Relaxed crystal structures

BeMoO4 (P6422), relaxed in r2SCAN:
{"group": "P6_422", "cell": {"a": 5.309, "c": 11.737}, "sites": [["Mo", "3c", 0.5, 0, 0], ["Be", "3d", 0.5, 0, 0.5], ["O", "12k", 0.4208, 0.2215, 0.0868]]}
